Relaxed surfaces of Sc9N6Ru8Re12 (P312)

Miller indices refer to the conventional cell with roughly a = 5.5 Å, c = 18.7 Å. A slab's termination, or an adsorbate's site, needn't be the most stable one. Unless it was free, the lattice is the bulk crystal's, which may come from another functional.

A (0001) slab (6 N, 12 Re, 8 Ru and 9 Sc atoms), relaxed in r2SCAN with the first 15 atoms held:
35
Lattice="5.5068 0 0 -2.7534 4.769 0 0 0 31.1032" pbc="T T F"
Re 0 0 11.816
Re -1.375 2.385 11.816
Re 1.375 2.385 11.816
Re 0 4.767 11.816
Re 2.753 1.59 14.025
Re -0.02 1.588 14.051
Re -1.369 3.992 14.051
Re 1.388 3.958 14.051
Ru 2.858 0.012 16.132
Ru 1.335 2.288 16.132
Ru 4.067 2.469 16.132
Ru 0 0 16.183
Sc -0.894 1.551 18.568
Sc 1.857 3.22 18.568
Sc -0.964 4.768 18.568
Ru 0 0 7.538
Ru 2.755 0 7.538
Ru -1.378 2.386 7.538
Ru 1.376 2.383 7.538
Re 0 1.588 9.561
Re 2.753 1.59 9.561
Re -1.378 3.975 9.561
Re 1.378 3.975 9.561
N 3.657 0 19.764
N 0.925 1.602 19.764
N -1.829 3.167 19.764
Sc 0 0 21.109
Sc 2.753 1.59 21.092
Sc 0 3.179 21.093
N 1.833 0 22.434
N -0.917 1.587 22.434
N 1.837 3.182 22.434
Sc 3.668 0 23.621
Sc 0.919 1.592 23.621
Sc -1.834 3.177 23.621
